Relaxed structures from a DFT study of the (40-43) twin boundary in WC-type MoP

They can include metastable forms and reference structures, such as a clean host or a free molecule. Learned potentials proposed many of the starting structures, and made any amorphous part.

One form of the boundary (46 Mo and 46 P atoms), relaxed in r2SCAN:
92
Lattice="3.2352 0 0 -1.6176 15.2506 0 0 0 27.1208" pbc="T T T"
P 0 14.715 0.307
Mo 1.618 12.884 0.399
P 0 3.645 0.758
Mo 1.618 1.807 0.923
Mo 0 6.016 1.419
P 1.618 7.874 1.387
Mo 1.618 10.225 2.138
P 0 12.079 2.054
P 0 1.008 2.624
Mo 0 14.417 2.807
P 1.618 5.19 3.011
Mo 0 3.367 3.162
Mo 1.618 7.523 3.786
P 0 9.326 3.768
Mo 0 11.638 4.457
P 1.618 13.504 4.5
P 1.618 2.63 4.926
Mo 0 0.869 5.053
Mo 1.618 4.909 5.426
P 0 6.746 5.428
P 1.618 10.746 6.141
Mo 0 9.017 6.224
Mo 0 14.118 6.201
P 0 5.215 7.107
P 1.618 1.022 7.285
Mo 0 2.859 7.446
Mo 0 11.64 7.708
P 1.618 13.45 7.931
P 0 7.711 8.448
Mo 1.618 9.509 8.69
P 1.618 3.59 9.152
Mo 0 5.42 9.407
P 1.618 14.772 9.688
Mo 1.618 1.279 9.824
P 0 10.507 10.239
Mo 1.618 12.303 10.324
P 1.618 6.305 10.933
Mo 0 8.146 10.933
P 0 2.073 11.512
Mo 1.618 3.915 11.595
P 0 13.149 12.015
Mo 1.618 14.985 12.159
P 1.618 8.939 12.579
Mo 0 10.795 12.676
P 0 4.73 13.268
Mo 1.618 6.571 13.33
P 1.618 0.536 13.867
Mo 0 2.366 13.959
P 1.618 11.606 14.318
Mo 0 13.444 14.483
P 0 7.377 14.947
Mo 1.618 9.235 14.98
P 1.618 3.172 15.614
Mo 0 5.025 15.699
P 1.618 14.243 16.184
Mo 1.618 0.834 16.368
P 0 10.06 16.571
Mo 1.618 11.884 16.722
P 1.618 5.924 17.329
Mo 0 7.727 17.346
Mo 1.618 3.612 18.017
P 0 1.746 18.061
P 0 12.62 18.487
Mo 1.618 14.382 18.614
P 1.618 8.505 18.988
Mo 0 10.342 18.986
P 0 4.505 19.701
Mo 1.618 1.133 19.761
Mo 1.618 6.233 19.784
P 1.618 10.036 20.667
P 0 14.229 20.845
Mo 1.618 12.392 21.006
Mo 1.618 3.611 21.269
P 0 1.8 21.491
P 1.618 7.54 22.009
Mo 0 5.741 22.25
P 0 11.66 22.713
Mo 1.618 9.83 22.967
P 0 0.478 23.248
Mo 0 13.972 23.385
P 1.618 4.744 23.799
Mo 0 2.948 23.885
Mo 1.618 7.104 24.494
P 0 8.946 24.493
P 1.618 13.178 25.072
Mo 0 11.335 25.155
P 1.618 2.102 25.575
Mo 0 0.265 25.719
P 0 6.311 26.14
Mo 1.618 4.456 26.236
P 1.618 10.521 26.828
Mo 0 8.679 26.89

One form of the boundary (42 Mo and 42 P atoms), relaxed in r2SCAN:
84
Lattice="3.2352 0 0 -1.6176 15.2506 0 0 0 26.0026" pbc="T T T"
Mo 0 12.899 0.349
P 1.618 14.726 0.303
P 1.618 3.699 0.886
Mo 0 1.845 0.96
P 0 7.892 1.397
Mo 1.618 6.06 1.538
Mo 0 10.259 2.045
P 1.618 12.112 2.023
P 1.618 1.038 2.589
Mo 1.618 14.447 2.75
P 0 5.249 3.235
Mo 1.618 3.419 3.304
P 1.618 9.454 3.625
Mo 0 7.575 3.845
Mo 1.618 11.778 4.438
P 0 13.636 4.524
Mo 1.618 0.76 4.992
P 0 2.584 4.992
P 1.618 6.729 5.587
Mo 0 4.909 5.659
Mo 1.618 9.123 5.97
P 0 10.922 6.175
P 0 0.71 6.88
Mo 1.618 2.671 7.042
P 1.618 7.761 7.973
Mo 0 9.545 8.218
P 0 3.621 8.549
Mo 1.618 5.413 8.598
P 0 14.544 9.185
Mo 0 1.131 9.261
P 1.618 10.511 9.773
Mo 0 12.27 10.012
P 0 6.239 10.273
Mo 1.618 8.098 10.435
P 1.618 2.017 10.904
Mo 0 3.869 10.972
P 1.618 13.111 11.555
Mo 0 14.951 11.64
P 0 8.909 12.094
Mo 1.618 10.751 12.22
P 1.618 4.686 12.617
Mo 0 6.532 12.734
P 0 0.525 13.304
Mo 1.618 2.352 13.35
P 0 11.551 13.888
Mo 1.618 13.405 13.962
P 1.618 7.359 14.399
Mo 0 9.19 14.539
P 0 3.139 15.025
Mo 1.618 4.991 15.047
P 0 14.213 15.59
Mo 0 0.803 15.751
P 1.618 10.001 16.236
Mo 0 11.832 16.306
P 0 5.797 16.626
Mo 1.618 7.675 16.846
Mo 0 3.473 17.44
P 1.618 1.614 17.526
P 1.618 12.666 17.993
Mo 0 14.49 17.993
P 0 8.521 18.588
Mo 1.618 10.342 18.661
Mo 0 6.128 18.971
P 1.618 4.329 19.176
P 1.618 14.541 19.882
Mo 0 12.579 20.043
P 0 7.489 20.974
Mo 1.618 5.705 21.219
Mo 0 9.838 21.599
P 1.618 11.63 21.55
P 1.618 0.707 22.187
Mo 1.618 14.12 22.262
P 0 4.739 22.774
Mo 1.618 2.981 23.013
P 1.618 9.011 23.274
Mo 0 7.153 23.436
P 0 13.233 23.906
Mo 1.618 11.382 23.974
Mo 1.618 0.299 24.641
P 0 2.139 24.557
P 1.618 6.342 25.096
Mo 0 4.499 25.222
P 0 10.564 25.619
Mo 1.618 8.719 25.736

One form of the boundary (44 Mo and 44 P atoms), relaxed in r2SCAN:
88
Lattice="3.2352 0 0 -1.6176 15.2506 0 0 0 26.2944" pbc="T T T"
Mo 0 12.818 0.288
P 1.618 14.65 0.272
Mo 0 1.766 0.949
P 1.618 3.61 0.873
P 0 7.808 1.369
Mo 1.618 5.975 1.507
P 1.618 12.042 1.939
Mo 0 10.178 1.999
P 1.618 0.96 2.6
Mo 1.618 14.372 2.715
P 0 5.17 3.206
Mo 1.618 3.341 3.288
P 1.618 9.347 3.58
Mo 0 7.489 3.82
Mo 1.618 11.691 4.333
P 0 13.581 4.46
Mo 1.618 0.711 5.028
P 0 2.535 4.983
Mo 0 4.843 5.631
P 1.618 6.634 5.606
P 0 10.723 5.932
Mo 1.618 8.982 5.953
P 0 0.818 6.911
Mo 1.618 2.717 7.087
P 0 12.136 7.606
Mo 1.618 13.848 7.784
P 1.618 7.86 8.064
Mo 0 9.684 8.318
P 0 3.7 8.596
Mo 1.618 5.495 8.699
P 0 14.719 9.347
Mo 0 1.32 9.365
P 1.618 10.526 9.945
Mo 0 12.359 10.03
P 0 6.32 10.37
Mo 1.618 8.169 10.547
P 1.618 2.129 11
Mo 0 3.984 11.059
P 1.618 13.189 11.687
Mo 0 15.022 11.761
P 0 8.984 12.22
Mo 1.618 10.822 12.36
P 1.618 4.783 12.711
Mo 0 6.622 12.84
P 0 0.6 13.419
Mo 1.618 2.433 13.436
P 0 11.64 14.02
Mo 1.618 13.485 14.097
P 1.618 7.443 14.516
Mo 0 9.276 14.654
P 0 3.209 15.086
Mo 1.618 5.073 15.146
P 0 14.291 15.747
Mo 0 0.879 15.862
P 1.618 10.081 16.353
Mo 0 11.91 16.435
P 0 5.904 16.727
Mo 1.618 7.761 16.968
Mo 0 3.56 17.48
P 1.618 1.67 17.607
P 1.618 12.715 18.13
Mo 0 14.54 18.175
P 0 8.617 18.753
Mo 1.618 10.407 18.779
P 1.618 4.528 19.079
Mo 0 6.268 19.1
P 1.618 14.433 20.058
Mo 0 12.533 20.235
P 1.618 3.114 20.753
Mo 0 1.403 20.931
P 0 7.391 21.211
Mo 1.618 5.567 21.465
P 1.618 11.551 21.743
Mo 0 9.755 21.847
P 1.618 0.532 22.494
Mo 1.618 13.931 22.512
P 0 4.725 23.092
Mo 1.618 2.892 23.178
P 1.618 8.931 23.517
Mo 0 7.082 23.694
P 0 13.122 24.147
Mo 1.618 11.267 24.206
P 0 2.061 24.834
Mo 1.618 0.229 24.908
P 1.618 6.267 25.368
Mo 0 4.429 25.507
P 0 10.468 25.859
Mo 1.618 8.629 25.987

One form of the boundary (88 Mo and 88 P atoms), relaxed in r2SCAN:
176
Lattice="6.4705 0 0 -1.6176 15.2506 0 0 0 26.2131" pbc="T T T"
Mo 1.617 12.864 0.006
Mo 4.853 12.864 0.006
Mo 1.617 1.807 0.643
Mo 4.853 1.806 0.637
P 0.002 3.659 0.554
P 3.233 3.657 0.553
P 1.62 7.854 1.063
P 4.85 7.854 1.063
Mo 0.003 6.018 1.193
Mo 3.233 6.017 1.191
Mo 1.614 10.22 1.706
Mo 4.857 10.221 1.706
P 0 12.092 1.654
P 3.235 12.101 1.676
P -0.006 0.979 2.277
P 3.242 0.979 2.277
Mo 0 14.409 2.414
Mo 3.235 14.41 2.434
P 1.619 5.205 2.886
P 4.852 5.203 2.883
Mo 0.004 3.376 2.96
Mo 3.232 3.375 2.959
P -0.001 9.364 3.278
P 3.236 9.392 3.277
Mo 1.626 7.518 3.509
Mo 4.845 7.518 3.508
Mo 0 11.72 4.044
Mo 3.235 11.744 4.087
P 1.58 13.577 4.282
P 4.89 13.577 4.281
P 1.618 2.556 4.649
P 4.853 2.575 4.643
Mo -0.002 0.747 4.675
Mo 3.237 0.747 4.674
Mo 1.62 4.857 5.312
Mo 4.851 4.862 5.312
P 0.002 6.643 5.285
P 3.234 6.645 5.296
Mo -0.004 8.98 5.639
Mo 3.238 8.99 5.636
P 1.622 10.714 5.653
P 4.848 10.72 5.654
Mo 0.001 13.751 6.297
P 1.618 0.842 6.6
P 4.853 0.854 6.562
Mo 0.012 2.728 6.763
Mo 3.224 2.727 6.762
P 1.518 12.197 7.31
P 4.954 12.2 7.311
Mo 3.235 13.828 7.336
P 0 7.839 7.725
P 3.236 7.845 7.728
Mo 1.607 9.669 7.984
Mo 4.864 9.671 7.984
P 1.619 3.685 8.279
P 4.852 3.676 8.283
Mo 3.237 5.477 8.347
Mo -0.002 5.474 8.35
Mo 1.617 1.236 9.012
Mo 4.853 1.247 9.024
P 1.588 14.662 8.961
P 4.882 14.662 8.961
P 0 10.502 9.619
P 3.236 10.488 9.589
Mo 1.616 12.303 9.726
Mo 4.855 12.303 9.726
P 1.618 6.277 10.029
P 4.854 6.279 10.034
Mo 0.002 8.136 10.201
Mo 3.234 8.134 10.201
P -0.008 2.073 10.667
P 3.243 2.073 10.668
Mo 1.618 3.922 10.721
Mo 4.853 3.928 10.731
P 0 13.146 11.337
P 3.235 13.159 11.347
Mo 1.623 14.98 11.409
Mo 4.848 14.98 11.408
P 1.619 8.934 11.869
P 4.852 8.929 11.87
Mo -0.001 10.783 12.015
Mo 3.236 10.787 12
P 0.003 4.727 12.38
P 3.233 4.727 12.379
Mo 1.618 6.57 12.495
Mo 4.853 6.567 12.507
P 1.617 0.558 13.092
P 4.853 0.553 13.077
Mo 0 2.386 13.113
Mo 3.236 2.386 13.113
P 1.619 11.594 13.659
P 4.851 11.591 13.66
Mo -0.001 13.444 13.744
Mo 3.235 13.444 13.749
P 0.003 7.396 14.169
P 3.233 7.396 14.169
Mo 1.62 9.234 14.297
Mo 4.85 9.233 14.3
P 1.618 3.15 14.783
P 4.853 3.159 14.761
Mo -0.004 5.03 14.813
Mo 3.239 5.031 14.812
P 1.611 14.272 15.383
P 4.859 14.272 15.384
Mo 1.618 0.84 15.541
Mo 4.853 0.842 15.521
P 0.001 10.047 15.99
P 3.234 10.046 15.992
Mo 1.621 11.876 16.065
Mo 4.849 11.875 16.066
P 1.617 5.859 16.384
P 4.853 5.887 16.384
Mo 0.008 7.733 16.614
Mo 3.227 7.733 16.615
Mo 1.618 3.507 17.194
Mo 4.853 3.531 17.151
P -0.037 1.673 17.388
P 3.273 1.673 17.388
P 0 12.676 17.75
P 3.235 12.694 17.755
Mo 1.615 14.504 17.781
Mo 4.854 14.503 17.782
P 1.619 8.606 18.402
P 4.851 8.607 18.391
Mo 0.002 10.389 18.418
Mo 3.233 10.394 18.418
Mo 1.614 6.261 18.743
Mo 4.857 6.271 18.745
P 0.005 4.531 18.76
P 3.231 4.537 18.759
Mo 4.852 1.5 19.403
P 0 14.397 19.668
P 3.235 14.409 19.707
Mo 1.629 12.523 19.869
Mo 4.841 12.523 19.87
Mo 1.618 1.423 20.443
P -0.101 3.05 20.418
P 3.335 3.053 20.416
P 1.617 7.406 20.835
P 4.853 7.411 20.832
Mo -0.011 5.58 21.09
Mo 3.246 5.581 21.09
P 0.001 11.574 21.39
P 3.234 11.566 21.386
Mo 1.615 9.774 21.454
Mo 4.854 9.776 21.457
P -0.029 0.589 22.068
P 3.265 0.589 22.068
Mo 0 14.003 22.131
Mo 3.236 14.015 22.118
P 4.853 4.748 22.726
P 1.617 4.762 22.696
Mo -0.002 2.948 22.833
Mo 3.237 2.948 22.833
P -0.001 8.972 23.141
P 3.235 8.973 23.136
Mo 1.619 7.117 23.308
Mo 4.85 7.114 23.308
Mo 0 11.323 23.837
Mo 3.235 11.329 23.828
P 1.61 13.177 23.774
P 4.86 13.177 23.774
P 4.853 2.105 24.444
Mo 0.005 0.271 24.515
Mo 3.23 0.271 24.515
P 1.618 2.091 24.453
P 0.001 6.322 24.976
P 3.234 6.317 24.975
Mo 1.617 4.463 25.107
Mo 4.854 4.468 25.121
P 1.62 10.524 25.486
P 4.85 10.524 25.486
Mo 0 8.684 25.614
Mo 3.235 8.681 25.602
P 0 14.698 26.184
P 3.235 14.693 26.198

One form of the boundary (42 Mo and 42 P atoms), relaxed in r2SCAN:
84
Lattice="3.2352 0 0 -1.6176 15.2506 0 0 0 24.7713" pbc="T T T"
Mo 0 12.695 0.061
P 1.618 3.501 0.404
Mo 0 1.638 0.518
P 0 7.686 1.114
Mo 1.618 5.838 1.156
P 1.618 11.874 1.748
Mo 0 10.048 1.831
P 1.618 0.837 2.151
Mo 1.618 14.224 2.374
P 0 5.057 2.785
Mo 1.618 3.19 2.905
Mo 0 7.397 3.529
P 1.618 9.247 3.489
P 0 13.384 4.083
Mo 1.618 11.59 4.223
Mo 1.618 0.464 4.54
P 0 2.249 4.478
Mo 0 4.743 5.148
P 1.618 6.572 5.182
Mo 1.618 8.919 5.912
P 0 10.809 5.913
Mo 1.618 2.809 6.228
P 1.618 15.214 6.358
Mo 0 13.21 6.581
P 0 8.069 7.547
Mo 1.618 6.066 7.611
P 0 3.963 7.668
Mo 0 1.501 8.347
Mo 0 10.414 8.267
P 0 14.947 8.327
P 1.618 12.242 8.381
P 0 6.357 9.461
Mo 1.618 8.213 9.583
P 1.618 2.256 10.028
Mo 0 4.064 10.157
P 1.618 13.324 10.352
Mo 0 15.118 10.696
P 0 9.165 11.111
Mo 1.618 10.947 11.099
P 1.618 4.904 11.784
Mo 0 6.751 11.865
P 0 0.715 12.334
Mo 1.618 2.555 12.447
P 0 11.75 12.79
Mo 1.618 13.612 12.903
P 1.618 7.565 13.5
Mo 0 9.413 13.541
P 0 3.376 14.133
Mo 1.618 5.203 14.216
P 0 14.413 14.537
Mo 0 1.026 14.76
P 1.618 10.194 15.171
Mo 0 12.06 15.291
P 0 6.004 15.875
Mo 1.618 7.854 15.915
P 1.618 1.867 16.469
Mo 0 3.661 16.609
P 1.618 13.001 16.864
Mo 0 14.786 16.926
Mo 1.618 10.508 17.533
P 0 8.679 17.568
P 1.618 4.442 18.299
Mo 0 6.332 18.298
Mo 0 12.441 18.613
P 0 0.037 18.744
Mo 1.618 2.04 18.966
P 1.618 7.182 19.933
Mo 0 9.184 19.997
P 1.618 11.287 20.054
P 1.618 0.304 20.713
Mo 1.618 4.837 20.653
Mo 1.618 13.749 20.732
P 0 3.009 20.767
P 1.618 8.894 21.846
Mo 0 7.037 21.969
P 0 12.995 22.413
Mo 1.618 11.186 22.543
P 0 1.926 22.738
Mo 1.618 0.133 23.082
Mo 0 4.304 23.484
P 1.618 6.086 23.496
P 0 10.346 24.169
Mo 1.618 8.5 24.251
P 1.618 14.536 24.719

The cleaved cell (44 Mo and 44 P atoms, net moment 3.9 μB), relaxed in r2SCAN:
88
Lattice="3.2352 0 0 -1.6176 15.2506 0 0 0 39.2944" pbc="T T F"
P 0 0.809 6.918
Mo 1.618 2.588 7.274
P 0 11.973 7.539
Mo 1.618 13.77 7.854
P 1.618 7.821 8.081
Mo 0 9.622 8.416
P 0 3.736 8.61
Mo 1.618 5.476 8.935
Mo 0 1.318 9.372
P 0 14.71 9.352
P 1.618 10.528 9.924
Mo 0 12.362 10.025
P 0 6.351 10.475
Mo 1.618 8.189 10.582
P 1.618 2.14 11.052
Mo 0 3.985 11.11
P 1.618 13.194 11.691
Mo 0 15.02 11.795
P 0 9.002 12.257
Mo 1.618 10.834 12.375
P 1.618 4.784 12.778
Mo 0 6.633 12.91
P 0 0.6 13.452
Mo 1.618 2.426 13.499
P 0 11.645 14.036
Mo 1.618 13.493 14.116
P 1.618 7.451 14.571
Mo 0 9.288 14.691
P 0 3.213 15.141
Mo 1.618 5.079 15.204
P 0 14.299 15.776
Mo 0 0.885 15.898
P 1.618 10.093 16.385
Mo 0 11.924 16.459
P 0 5.917 16.779
Mo 1.618 7.777 17.013
Mo 0 3.566 17.532
P 1.618 1.676 17.652
P 1.618 12.725 18.161
Mo 0 14.547 18.211
P 0 8.634 18.795
Mo 1.618 10.425 18.816
P 1.618 4.545 19.123
Mo 0 6.282 19.144
P 1.618 14.433 20.098
Mo 0 12.541 20.282
P 1.618 3.128 20.788
Mo 0 1.414 20.955
P 0 7.412 21.253
Mo 1.618 5.588 21.505
P 1.618 11.57 21.801
Mo 0 9.774 21.886
P 1.618 0.553 22.522
Mo 1.618 13.951 22.56
P 0 4.747 23.129
Mo 1.618 2.912 23.209
P 1.618 8.967 23.56
Mo 0 7.109 23.731
P 0 13.144 24.201
Mo 1.618 11.295 24.272
Mo 1.618 0.247 24.938
P 0 2.087 24.862
P 1.618 6.298 25.389
Mo 0 4.452 25.539
P 0 10.5 25.932
Mo 1.618 8.657 26.036
Mo 0 12.835 26.643
P 1.618 14.675 26.592
P 1.618 3.62 27.199
Mo 0 1.783 27.274
P 0 7.836 27.701
Mo 1.618 5.992 27.805
P 1.618 12.041 28.325
Mo 0 10.197 28.377
P 1.618 0.971 28.926
Mo 1.618 14.365 29.017
P 0 5.144 29.456
Mo 1.618 3.331 29.598
P 1.618 9.326 29.984
Mo 0 7.504 30.106
Mo 1.618 11.677 30.723
P 0 13.57 30.798
Mo 1.618 0.685 31.218
P 0 2.434 31.486
Mo 0 4.836 31.74
P 1.618 6.6 31.948
Mo 1.618 8.984 32.267
P 0 10.684 32.377
